Relaxed structures from a DFT study of As on In's site in free-standing monolayer InSe

They can include metastable forms and reference structures, such as a clean host or a free molecule. Learned potentials proposed many of the starting structures, and made any amorphous part.

A slab (AsIn71Se72, charge -1, net moment 1 μB), relaxed in r2SCAN+rVV10:
144
Lattice="24.0428 0 0 -12.0214 20.8217 0 0 0 21" pbc="T T F"
Se -9.912 19.597 7.406
Se -7.962 16.135 7.523
Se 11.981 16.16 7.525
Se 10.009 5.775 7.644
Se 7.998 9.232 7.635
Se 12.017 9.233 7.619
Se 16.04 9.228 7.634
Se -5.987 12.687 7.604
Se -1.989 12.696 7.647
Se 5.996 12.705 7.624
Se 9.999 12.697 7.592
Se 14.03 12.696 7.583
Se -3.98 16.178 7.601
Se 0.013 16.188 7.635
Se 4.01 16.194 7.638
Se 7.994 16.176 7.602
Se 10.006 19.637 7.607
Se -5.973 19.667 7.568
Se -1.986 19.67 7.634
Se 7.991 2.321 7.654
Se 12.025 2.314 7.652
Se 16.058 2.316 7.68
Se 3.928 2.363 7.72
Se 5.988 5.773 7.665
Se 14.033 5.771 7.651
Se 18.051 5.763 7.683
Se -3.985 9.216 7.666
Se -0.001 9.206 7.706
Se 3.987 9.228 7.665
Se 2.002 12.703 7.654
Se 2.027 19.671 7.654
Se 6.045 19.678 7.664
Se -0.011 2.242 7.822
Se 20.103 2.334 7.781
Se -1.977 5.693 7.828
Se 1.973 5.715 7.796
In 14.039 17.312 8.709
In -8.001 13.855 8.85
In 12.016 13.87 8.835
In -6.006 17.348 8.831
In -8.023 20.795 8.819
In 10.009 3.462 8.921
In 14.037 3.46 8.933
In 7.997 6.924 8.924
In 12.02 6.928 8.911
In 16.041 6.923 8.931
In -5.996 10.387 8.908
In 5.996 10.397 8.913
In 10.01 10.396 8.887
In 14.026 10.395 8.883
In -4.001 13.868 8.888
In 0.004 13.876 8.918
In 4.008 13.878 8.911
In 8.007 13.872 8.881
In -1.996 17.349 8.895
In 10.009 17.329 8.882
In 2.013 17.351 8.917
In 6.023 17.352 8.912
In 12.143 20.59 8.859
In -4.007 20.814 8.901
In 0.015 20.819 8.922
In 4.039 20.817 8.943
In 5.979 3.463 8.951
In 18.059 3.461 8.99
In 3.992 6.921 8.974
In 20.044 6.916 8.985
In -1.998 10.39 8.952
In 1.998 10.395 8.952
In 8.059 20.806 8.988
In 0.003 6.922 9.063
In -1.952 3.396 9.199
In 1.938 3.411 9.167
As 0.359 0.305 11.429
In 13.977 17.308 11.484
In 3.999 0.025 11.595
In 12.007 13.886 11.62
In 16.012 13.899 11.635
In -6.027 17.367 11.617
In 7.993 0 11.688
In 12.024 0 11.706
In 16.06 0 11.728
In 5.967 3.47 11.735
In 10.004 3.464 11.705
In 14.028 3.464 11.717
In 8.001 6.931 11.708
In 12.016 6.936 11.695
In 16.029 6.937 11.715
In -6.024 10.435 11.692
In -2.009 10.424 11.737
In 2.004 10.424 11.738
In 6.013 10.432 11.696
In 10.012 10.409 11.671
In 14.018 10.412 11.666
In -4.019 13.894 11.672
In -0.001 13.895 11.702
In 4.014 13.896 11.695
In 8.023 13.911 11.665
In -2.011 17.359 11.68
In 2.009 17.36 11.701
In 6.032 17.366 11.699
In 10.033 17.453 11.665
In 18.057 3.471 11.773
In -4.025 6.981 11.762
In 0.004 6.952 11.847
In 4.002 6.967 11.753
In 8.107 20.812 11.775
In 1.836 3.412 11.97
In -1.891 3.451 12.014
Se -10.159 19.682 12.662
Se 10.025 12.73 12.925
Se 14.013 12.74 12.91
Se -6.04 12.765 12.943
Se -8.063 16.24 12.86
Se -4.038 16.215 12.927
Se 8.047 16.209 12.94
Se 12.039 16.196 12.871
Se -6.048 19.653 12.924
Se 10.154 19.713 12.91
Se 4.008 2.25 13.004
Se 8.003 2.305 12.975
Se 12.011 2.312 12.981
Se 16.016 2.312 13.007
Se 6.017 5.785 13.009
Se 10.016 5.782 12.975
Se 14.013 5.787 12.981
Se 18.009 5.804 13.027
Se -4.042 9.318 13.01
Se -0.003 9.32 13.044
Se 4.031 9.303 13.006
Se 8.018 9.26 12.962
Se 12.018 9.26 12.951
Se 16.013 9.272 12.961
Se -2.02 12.763 12.974
Se 2.007 12.758 12.982
Se 6.03 12.75 12.959
Se -0.01 16.213 12.968
Se 4.016 16.206 12.968
Se -2.018 19.666 12.961
Se 2.006 19.668 12.98
Se 6.032 19.658 12.993
Se 20.004 2.294 13.078
Se -2.064 5.892 13.089
Se 2.055 5.865 13.083
Se -0.022 2.709 13.594

A slab (AsIn71Se72, charge -1, net moment 1 μB), relaxed in r2SCAN+rVV10:
144
Lattice="24.0428 0 0 -12.0214 20.8217 0 0 0 21" pbc="T T F"
Se 9.936 19.611 7.632
Se 7.976 16.152 7.733
Se 12.08 16.169 7.741
Se 5.983 19.665 7.749
Se 8 2.308 7.838
Se 12.019 2.312 7.818
Se 16.039 2.315 7.824
Se 5.998 5.767 7.843
Se 10.013 5.775 7.818
Se 14.032 5.778 7.816
Se 18.049 5.779 7.838
Se -3.993 9.238 7.835
Se 4 9.232 7.831
Se 8.009 9.237 7.811
Se 12.026 9.241 7.8
Se 16.041 9.241 7.809
Se -5.992 12.71 7.806
Se -1.997 12.712 7.826
Se 2 12.708 7.817
Se 6.002 12.699 7.795
Se 10.019 12.707 7.781
Se 14.046 12.706 7.787
Se -7.992 16.181 7.811
Se -4.006 16.194 7.828
Se -0.004 16.189 7.815
Se 3.995 16.185 7.795
Se -9.966 19.615 7.848
Se -6.028 19.666 7.85
Se -2.011 19.664 7.823
Se 1.997 19.667 7.815
Se -0.003 2.286 7.943
Se 3.982 2.297 7.888
Se 20.078 2.339 7.876
Se 1.99 5.739 7.908
Se -1.988 5.761 7.869
Se 0.005 9.227 7.858
In 10.023 17.321 8.922
In 12.033 13.875 9.042
In 6.014 17.363 9.035
In 11.978 20.649 9.004
In 8.025 20.791 9.041
In 5.993 3.454 9.131
In 10.009 3.461 9.098
In 14.028 3.463 9.091
In 18.044 3.464 9.115
In -3.984 6.926 9.125
In 3.999 6.924 9.131
In 8.006 6.927 9.098
In 12.022 6.932 9.084
In 16.039 6.933 9.095
In -6.001 10.403 9.089
In -1.997 10.402 9.113
In 2.007 10.4 9.11
In 6.006 10.396 9.089
In 10.019 10.402 9.069
In 14.033 10.403 9.072
In -7.999 13.871 9.077
In -4.003 13.877 9.094
In 0.004 13.877 9.094
In 4.009 13.874 9.074
In 8.012 13.868 9.051
In -6.014 17.349 9.118
In 2.003 17.349 9.081
In 14.048 17.298 9.148
In -2.004 17.35 9.098
In -4.019 20.812 9.113
In -0.007 20.819 9.093
In 4.019 20.811 9.082
In 1.999 3.428 9.231
In -1.984 3.466 9.244
In -0.009 6.919 9.167
In -8.008 20.816 9.21
As 23.118 0.574 11.362
In 10.086 17.327 11.696
In 20.001 0.017 11.817
In 8.036 13.908 11.837
In 12.04 13.892 11.827
In 6.028 17.381 11.825
In 12.018 -0.001 11.876
In 5.989 3.454 11.915
In 10.011 3.465 11.881
In 14.024 3.467 11.875
In 18.036 3.477 11.897
In 8.011 6.937 11.882
In 12.021 6.94 11.868
In 16.032 6.942 11.878
In -3.998 6.961 11.911
In 4.011 6.955 11.913
In -6.012 10.425 11.872
In -1.998 10.42 11.898
In 2.016 10.421 11.894
In 6.023 10.427 11.873
In 10.022 10.415 11.853
In 14.029 10.414 11.856
In -8.008 13.901 11.861
In -4.005 13.887 11.879
In 0.009 13.888 11.878
In 4.022 13.89 11.857
In -6.022 17.361 11.906
In -2 17.355 11.883
In 2.015 17.355 11.865
In -10.007 17.468 11.935
In -4.026 20.812 11.897
In 4.019 20.817 11.872
In 1.969 3.449 12.02
In -1.96 3.518 12.033
In -0.009 6.944 11.957
In -8.126 20.771 11.997
Se 10.171 19.718 12.853
Se 14.023 5.785 13.147
Se 8.026 9.263 13.142
Se 12.023 9.259 13.132
Se 16.025 9.261 13.143
Se -6.012 12.731 13.146
Se 10.03 12.735 13.107
Se 14.025 12.726 13.12
Se 6.039 12.755 13.129
Se 0.016 16.201 13.149
Se 4.038 16.206 13.117
Se 12.004 16.191 13.092
Se 8.071 16.253 13.059
Se -10.118 19.695 13.148
Se 2.007 19.665 13.14
Se 4.029 2.308 13.224
Se 8.024 2.311 13.167
Se 12.022 2.314 13.152
Se 16.019 2.309 13.152
Se 20.009 2.293 13.169
Se 2.027 5.832 13.212
Se 6.023 5.789 13.173
Se 10.023 5.786 13.15
Se 18.025 5.795 13.168
Se -4.02 9.288 13.167
Se 0.012 9.292 13.184
Se 4.031 9.287 13.17
Se -1.995 12.741 13.158
Se 2.024 12.746 13.151
Se -8.012 16.175 13.156
Se -3.995 16.193 13.156
Se -5.997 19.66 13.183
Se -1.995 19.665 13.158
Se 6 19.65 13.161
Se -2.034 5.884 13.271
Se 0.007 2.442 13.368

A slab (AsIn71Se72, charge -1, net moment 1 μB), relaxed in r2SCAN+rVV10:
144
Lattice="24.0428 0 0 -12.0214 20.8217 0 0 0 21" pbc="T T F"
Se 9.911 19.607 7.398
Se 20.029 2.365 7.527
Se 5.938 19.649 7.524
Se -0.015 2.341 7.603
Se 11.996 2.316 7.628
Se 16.004 2.323 7.58
Se -2.007 5.812 7.599
Se 10.006 5.784 7.643
Se 14.012 5.798 7.613
Se 18.021 5.813 7.589
Se 4.005 9.233 7.648
Se -4.014 9.278 7.618
Se 0.001 9.253 7.633
Se 8.014 9.25 7.646
Se 12.02 9.266 7.637
Se 16.021 9.278 7.628
Se -2.017 12.737 7.646
Se 1.995 12.716 7.63
Se 6.01 12.709 7.631
Se 10.036 12.74 7.648
Se -0.028 16.196 7.64
Se 3.982 16.179 7.597
Se 7.999 16.162 7.567
Se 1.964 19.664 7.603
Se 7.989 2.309 7.673
Se 2.001 5.75 7.66
Se 5.999 5.757 7.673
Se 14.028 12.748 7.656
Se -6.022 12.756 7.655
Se -4.046 16.22 7.693
Se 12.104 16.238 7.718
Se -2.045 19.665 7.656
Se 3.991 2.245 7.777
Se -8.06 16.256 7.787
Se -10.074 19.711 7.807
Se -6.104 19.69 7.826
In 20.002 0.005 8.707
In 16.004 0.004 8.849
In 18.027 3.481 8.835
In 6.007 17.349 8.831
In 10 17.375 8.815
In 11.995 -0.001 8.902
In 23.785 0.008 8.851
In -2.015 3.49 8.88
In 9.998 3.469 8.923
In 14.013 3.477 8.878
In -0.003 6.93 8.908
In 3.991 6.918 8.937
In 8.001 6.935 8.926
In 12.013 6.949 8.904
In -4.009 6.953 8.878
In 16.023 6.955 8.882
In -6.013 10.432 8.905
In -2.005 10.413 8.904
In 2.002 10.403 8.912
In 6.004 10.4 8.917
In 10.018 10.422 8.915
In 14.022 10.433 8.916
In -4.017 13.896 8.941
In -0.004 13.881 8.911
In 4.003 13.876 8.893
In 8.012 13.885 8.899
In 12.033 13.909 8.945
In -2.022 17.357 8.942
In 1.992 17.352 8.884
In 7.992 0.007 8.976
In 1.969 3.441 8.984
In 5.992 3.452 8.982
In -8.022 13.904 8.963
In -6.026 17.357 9.052
In -10.034 17.442 9.16
In -8.11 20.813 9.195
As 12.126 20.374 11.424
In 20.036 0.06 11.482
In 16.06 0.006 11.635
In 18.044 3.481 11.619
In 10.047 17.349 11.592
In 6.034 17.36 11.616
In 12.052 -0.001 11.686
In -1.923 3.413 11.664
In 10.017 3.471 11.708
In 14.032 3.475 11.662
In -3.984 6.922 11.661
In 0.004 6.917 11.695
In 3.995 6.916 11.722
In 8.009 6.94 11.71
In 12.022 6.947 11.688
In 16.033 6.946 11.666
In -5.992 10.401 11.688
In -1.992 10.399 11.689
In 2.011 10.403 11.697
In 6.013 10.41 11.701
In 10.022 10.425 11.699
In 14.027 10.426 11.7
In -7.987 13.874 11.742
In -3.993 13.877 11.728
In 0.016 13.877 11.695
In 4.02 13.885 11.677
In 8.03 13.901 11.686
In 12.047 13.916 11.728
In -1.987 17.35 11.728
In 2.023 17.355 11.668
In 1.951 3.399 11.771
In 6.002 3.447 11.765
In -5.999 17.34 11.835
In -3.959 20.819 11.752
In -9.986 17.534 11.965
In -8.091 20.733 12.012
Se 10.124 19.783 12.658
Se -0.027 2.186 12.915
Se 16.049 2.318 12.909
Se 20.031 2.297 12.867
Se -2.007 5.754 12.939
Se 14.034 5.784 12.945
Se 18.036 5.776 12.923
Se 4.042 16.213 12.926
Se 8.026 16.236 12.921
Se 2.057 19.67 12.937
Se 6.084 19.687 12.859
Se 8.046 2.324 13.02
Se 12.045 2.318 12.955
Se 1.991 5.772 12.988
Se 6.018 5.794 13
Se 10.029 5.793 12.974
Se -3.993 9.229 12.953
Se 0.007 9.244 12.964
Se 16.035 9.248 12.955
Se 4.012 9.253 12.975
Se 8.021 9.262 12.975
Se 12.024 9.256 12.968
Se -5.978 12.683 12.996
Se -1.975 12.707 12.974
Se 2.026 12.725 12.963
Se 6.023 12.738 12.957
Se 10.02 12.737 12.971
Se 14.028 12.717 13.002
Se -3.945 16.165 13.036
Se 0.043 16.191 12.967
Se 11.969 16.222 12.995
Se -1.929 19.662 13.002
Se 4.008 2.351 13.071
Se -7.968 16.112 13.071
Se -5.885 19.662 13.075
Se -9.658 19.484 13.602

A slab (AsIn71Se72, charge -1, net moment 1 μB), relaxed in HSE06:
144
Lattice="24.2335 0 0 -12.1167 20.9868 0 0 0 21" pbc="T T F"
Se 10.009 19.763 7.659
Se 12.108 2.331 7.831
Se 16.16 2.334 7.835
Se 10.089 5.821 7.833
Se 14.138 5.825 7.828
Se 18.188 5.827 7.849
Se -4.03 9.316 7.846
Se 4.029 9.309 7.844
Se 8.07 9.312 7.826
Se 12.118 9.316 7.816
Se 16.164 9.317 7.824
Se -6.046 12.816 7.824
Se -2.018 12.816 7.839
Se 2.012 12.812 7.83
Se 6.047 12.803 7.81
Se 10.097 12.81 7.8
Se 14.153 12.81 7.809
Se -8.066 16.318 7.844
Se -4.046 16.325 7.848
Se -0.01 16.319 7.829
Se 4.023 16.314 7.808
Se 8.038 16.282 7.752
Se 12.177 16.3 7.773
Se -2.035 19.82 7.839
Se 2.006 19.823 7.825
Se 6.025 19.82 7.764
Se 4.011 2.31 7.915
Se 8.058 2.326 7.855
Se 20.229 2.356 7.881
Se -2.009 5.808 7.884
Se 2.005 5.793 7.915
Se 6.042 5.813 7.859
Se 0.001 9.303 7.869
Se -10.068 19.78 7.899
Se -6.089 19.824 7.881
Se -0.004 2.32 7.952
In 10.099 17.453 8.926
In 8.072 13.978 9.047
In 12.125 13.985 9.046
In 6.056 17.501 9.03
In 12.05 20.844 8.999
In 8.079 20.962 9.036
In 6.037 3.482 9.13
In 10.084 3.489 9.091
In 14.135 3.492 9.081
In 18.184 3.492 9.104
In -4.021 6.985 9.114
In 4.028 6.983 9.123
In 8.066 6.983 9.091
In 12.113 6.988 9.077
In 16.162 6.989 9.085
In -6.053 10.488 9.082
In -2.017 10.486 9.103
In 2.018 10.485 9.101
In 6.051 10.481 9.081
In 10.095 10.485 9.064
In 14.141 10.487 9.068
In -8.067 13.985 9.078
In -4.039 13.989 9.09
In -0.001 13.988 9.086
In 4.037 13.985 9.065
In -6.066 17.489 9.126
In -2.025 17.489 9.093
In 2.014 17.488 9.071
In -4.057 20.978 9.112
In -0.013 20.984 9.084
In 4.043 20.976 9.071
In -2.011 3.49 9.235
In 2.016 3.47 9.225
In -0.011 6.976 9.155
In 14.151 17.441 9.172
In -8.08 20.983 9.232
As 23.268 0.583 11.364
In 10.158 17.458 11.713
In 20.15 0.024 11.825
In 8.094 14.015 11.847
In 12.131 14.003 11.845
In 6.072 17.517 11.833
In 12.111 -0.001 11.881
In 6.033 3.48 11.929
In 10.087 3.492 11.889
In 14.131 3.495 11.879
In 18.176 3.505 11.901
In -4.034 7.018 11.914
In 4.041 7.013 11.92
In 8.071 6.992 11.89
In 12.113 6.995 11.875
In 16.155 6.997 11.883
In -6.061 10.505 11.879
In -2.018 10.503 11.902
In 2.028 10.506 11.899
In 6.067 10.509 11.88
In 10.098 10.498 11.862
In 14.136 10.496 11.866
In -8.07 14.004 11.876
In -4.038 13.996 11.89
In 0.007 13.998 11.884
In 4.05 14 11.863
In -6.068 17.495 11.929
In -2.016 17.492 11.892
In 2.028 17.493 11.87
In -4.055 20.976 11.91
In 4.043 20.982 11.875
In -1.982 3.543 12.036
In 1.984 3.491 12.027
In -0.009 7.003 11.959
In -10.077 17.598 11.975
In -8.186 20.926 12.034
Se 10.231 19.875 12.83
Se 12.115 2.331 13.136
Se 16.143 2.327 13.132
Se 10.1 5.832 13.136
Se 14.131 5.83 13.131
Se 18.164 5.842 13.149
Se 8.085 9.336 13.128
Se 12.115 9.331 13.12
Se 16.149 9.333 13.128
Se -6.057 12.825 13.136
Se -2.011 12.84 13.144
Se 2.036 12.848 13.135
Se 10.103 12.834 13.098
Se 14.134 12.824 13.112
Se 6.08 12.853 13.115
Se -4.022 16.317 13.149
Se 0.016 16.329 13.135
Se 4.064 16.334 13.102
Se 12.092 16.318 13.091
Se 8.125 16.375 13.05
Se -2.008 19.82 13.146
Se 2.019 19.821 13.125
Se 6.038 19.808 13.144
Se 4.053 2.332 13.213
Se 8.086 2.33 13.156
Se 20.163 2.316 13.157
Se 6.067 5.838 13.159
Se -2.052 5.931 13.247
Se 2.04 5.888 13.201
Se -4.052 9.36 13.151
Se 0.008 9.368 13.166
Se 4.059 9.363 13.154
Se -8.064 16.288 13.16
Se -10.15 19.817 13.205
Se -6.03 19.812 13.184
Se 0.005 2.473 13.341

A slab (AsIn71Se72, charge -2), relaxed in r2SCAN+rVV10:
144
Lattice="24.0428 0 0 -12.0214 20.8217 0 0 0 21" pbc="T T F"
Se 9.879 19.588 7.314
Se 7.978 16.152 7.516
Se 5.956 19.666 7.516
Se 11.996 2.313 7.621
Se 16.031 2.319 7.592
Se 20.099 2.348 7.618
Se 10.001 5.77 7.626
Se 14.02 5.779 7.594
Se 18.045 5.784 7.584
Se 0.006 9.231 7.648
Se 3.992 9.228 7.63
Se 8.002 9.23 7.616
Se 12.02 9.241 7.592
Se 16.037 9.247 7.592
Se -4 9.265 7.597
Se -6.01 12.737 7.603
Se -2.012 12.726 7.626
Se 1.989 12.708 7.615
Se 5.999 12.702 7.586
Se 10.022 12.711 7.576
Se 14.038 12.713 7.584
Se -0.029 16.199 7.617
Se 3.976 16.181 7.569
Se 12.095 16.19 7.588
Se -2.059 19.673 7.646
Se 1.967 19.67 7.599
Se 0.017 2.349 7.66
Se 7.962 2.312 7.679
Se 5.988 5.746 7.669
Se -1.988 5.805 7.651
Se -8.041 16.226 7.695
Se -4.041 16.216 7.651
Se -10.068 19.667 7.697
Se 1.987 5.695 7.816
Se -6.114 19.697 7.767
Se 3.921 2.292 7.856
In 10.013 17.359 8.706
In 8.011 13.874 8.84
In 6.003 17.362 8.799
In 8.024 20.799 8.767
In 11.773 20.758 8.765
In 9.989 3.458 8.913
In 14.027 3.463 8.871
In 18.07 3.464 8.86
In -4 6.947 8.901
In 7.992 6.919 8.91
In 12.019 6.929 8.875
In 16.047 6.924 8.862
In -6 10.415 8.869
In -2.002 10.399 8.9
In 1.996 10.394 8.915
In 5.995 10.397 8.884
In 10.015 10.403 8.863
In 14.032 10.405 8.861
In -4.018 13.889 8.901
In -0.007 13.881 8.89
In 4.001 13.875 8.86
In 12.031 13.882 8.851
In 16.025 13.883 8.892
In -2.028 17.357 8.914
In 1.991 17.353 8.866
In -0.032 20.818 8.892
In 4.001 20.818 8.852
In 7.962 0.001 8.965
In -1.957 3.506 9.036
In 5.967 3.455 9.008
In -0.021 6.935 9.008
In 4.001 6.927 8.959
In -10.039 17.395 9.029
In -6.037 17.36 8.984
In -8.145 20.796 9.142
In 1.9 3.392 9.204
As 23.643 0.501 11.284
In 10.113 17.39 11.482
In 8.049 20.792 11.547
In 16.061 -0.001 11.639
In 18.106 3.459 11.643
In 16.057 6.918 11.645
In 10.025 10.416 11.646
In 14.037 10.404 11.644
In 4.019 13.888 11.643
In 8.052 13.931 11.624
In 12.046 13.89 11.633
In 6.026 17.369 11.584
In 10.01 3.462 11.698
In 14.046 3.462 11.654
In -3.946 6.916 11.683
In 8.008 6.932 11.694
In 12.029 6.933 11.658
In 4.03 6.989 11.733
In -5.989 10.402 11.652
In -1.997 10.399 11.688
In 2.001 10.402 11.701
In 6.027 10.448 11.667
In -7.997 13.873 11.671
In -4.006 13.883 11.687
In 0.007 13.885 11.674
In -2.004 17.354 11.7
In 2.019 17.357 11.65
In -4.024 20.816 11.745
In 0.005 20.818 11.676
In -1.732 3.032 11.79
In 5.974 3.455 11.788
In -0.049 6.892 11.796
In -6.023 17.357 11.769
In -10.001 17.498 11.832
In -8.199 20.742 11.943
In 1.858 3.415 12.034
Se 10.255 19.79 12.592
Se 8.086 16.284 12.824
Se 20.03 2.214 12.914
Se 12.043 2.314 12.943
Se 16.058 2.312 12.905
Se -2.055 5.719 12.942
Se 14.036 5.78 12.923
Se 18.04 5.769 12.925
Se 16.036 9.24 12.912
Se -4.014 9.261 12.945
Se 8.028 9.272 12.935
Se 12.027 9.254 12.92
Se -6.001 12.7 12.947
Se -1.992 12.731 12.947
Se 2.024 12.746 12.939
Se 10.028 12.734 12.903
Se 14.024 12.706 12.926
Se 6.052 12.782 12.914
Se 0.027 16.202 12.943
Se 4.041 16.206 12.897
Se 11.979 16.183 12.897
Se 6.033 19.642 12.891
Se 2.03 19.669 12.922
Se 8.04 2.319 13.013
Se 6.033 5.81 13.014
Se 10.036 5.79 12.953
Se 2.064 5.905 13.027
Se -0.001 9.284 12.988
Se 4.048 9.331 12.981
Se -8.003 16.124 12.984
Se -3.979 16.177 12.987
Se -5.975 19.658 13.033
Se -1.973 19.663 12.977
Se 4.03 2.306 13.105
Se -9.926 19.524 13.355
Se 0.014 2.839 13.686

A slab (AsIn71Se72, charge -2), relaxed in r2SCAN+rVV10:
144
Lattice="24.0428 0 0 -12.0214 20.8217 0 0 0 21" pbc="T T F"
Se -9.874 19.584 7.311
Se -7.974 16.15 7.52
Se -5.955 19.666 7.521
Se 3.947 2.348 7.623
Se 8.015 2.318 7.597
Se 12.051 2.312 7.624
Se 6.002 5.781 7.588
Se 10.027 5.777 7.597
Se 14.046 5.768 7.629
Se -3.989 9.227 7.634
Se 8.01 9.245 7.595
Se 12.027 9.239 7.595
Se 16.044 9.229 7.62
Se 4.004 9.265 7.599
Se -5.996 12.7 7.59
Se -1.987 12.708 7.619
Se 2.015 12.726 7.628
Se 6.014 12.735 7.606
Se 10.009 12.712 7.589
Se 14.025 12.709 7.58
Se -3.973 16.182 7.574
Se 0.032 16.199 7.62
Se 11.951 16.187 7.587
Se -1.964 19.67 7.603
Se 2.061 19.673 7.649
Se -0.011 2.348 7.665
Se 16.085 2.311 7.682
Se 18.059 5.745 7.672
Se 1.991 5.805 7.652
Se -0.003 9.231 7.65
Se 4.044 16.215 7.654
Se 8.043 16.223 7.694
Se 10.07 19.664 7.697
Se -1.983 5.695 7.817
Se 6.116 19.695 7.766
Se 20.126 2.291 7.854
In -10.01 17.357 8.707
In -8.007 13.872 8.845
In -6.001 17.363 8.804
In -11.768 20.751 8.767
In -8.026 20.798 8.773
In 5.976 3.461 8.865
In 10.02 3.462 8.874
In 14.058 3.457 8.917
In 4.003 6.946 8.901
In 8 6.923 8.865
In 12.028 6.928 8.879
In 16.055 6.917 8.913
In -5.992 10.396 8.888
In -1.993 10.395 8.917
In 2.005 10.399 8.902
In 6.004 10.413 8.871
In 10.015 10.403 8.864
In 14.031 10.402 8.867
In -3.999 13.875 8.864
In 0.01 13.881 8.893
In 4.021 13.888 8.903
In 8.021 13.883 8.894
In 12.016 13.882 8.854
In -1.989 17.352 8.87
In 2.031 17.356 8.917
In -4 20.816 8.857
In 0.035 20.817 8.896
In 16.085 0 8.967
In 1.961 3.505 9.041
In 18.081 3.454 9.011
In -3.996 6.926 8.963
In 0.025 6.935 9.008
In 6.041 17.36 8.986
In 10.042 17.391 9.029
In 8.148 20.795 9.142
In -1.897 3.391 9.202
As 0.422 0.51 11.282
In 13.931 17.387 11.484
In 5.943 3.458 11.648
In 7.991 6.918 11.648
In 10.01 10.403 11.648
In 14.022 10.415 11.65
In -4.017 13.888 11.647
In 12.001 13.889 11.636
In 15.994 13.93 11.629
In -6.025 17.372 11.59
In -8.055 20.795 11.552
In -4.039 20.819 11.644
In 10.002 3.461 11.658
In 14.038 3.46 11.701
In 3.954 6.919 11.683
In 12.018 6.932 11.662
In 16.04 6.931 11.698
In -4.025 6.987 11.736
In -6.023 10.447 11.672
In -1.998 10.403 11.703
In 2.001 10.4 11.69
In 5.994 10.402 11.654
In -0.004 13.885 11.677
In 4.01 13.882 11.689
In 8.001 13.872 11.673
In -2.016 17.357 11.655
In 2.007 17.354 11.703
In -0.002 20.817 11.68
In 4.028 20.814 11.748
In 1.747 3.057 11.802
In 18.075 3.454 11.791
In 0.05 6.895 11.796
In 6.026 17.356 11.771
In 10.003 17.493 11.833
In 8.201 20.74 11.943
In -1.855 3.412 12.034
Se -10.255 19.784 12.6
Se -8.084 16.283 12.828
Se 4.02 2.217 12.923
Se 7.991 2.312 12.909
Se 12.004 2.314 12.947
Se 2.061 5.731 12.949
Se 6.008 5.77 12.927
Se 10.011 5.779 12.927
Se 8.011 9.239 12.916
Se 4.018 9.262 12.947
Se 12.02 9.253 12.924
Se 16.018 9.27 12.939
Se -2.021 12.746 12.942
Se 1.995 12.731 12.95
Se 6.004 12.699 12.949
Se 10.022 12.705 12.928
Se 14.019 12.733 12.907
Se -6.048 12.78 12.92
Se -4.039 16.207 12.901
Se -0.024 16.202 12.947
Se 12.066 16.181 12.901
Se -6.033 19.645 12.896
Se -2.028 19.669 12.926
Se 16.009 2.317 13.015
Se 14.011 5.789 12.957
Se 18.014 5.809 13.017
Se -2.059 5.902 13.03
Se -4.043 9.329 12.984
Se 0.004 9.285 12.99
Se 8.005 16.123 12.988
Se 3.983 16.177 12.989
Se 1.977 19.663 12.98
Se 5.979 19.656 13.037
Se 20.019 2.304 13.108
Se 9.932 19.524 13.349
Se -0.011 2.842 13.689
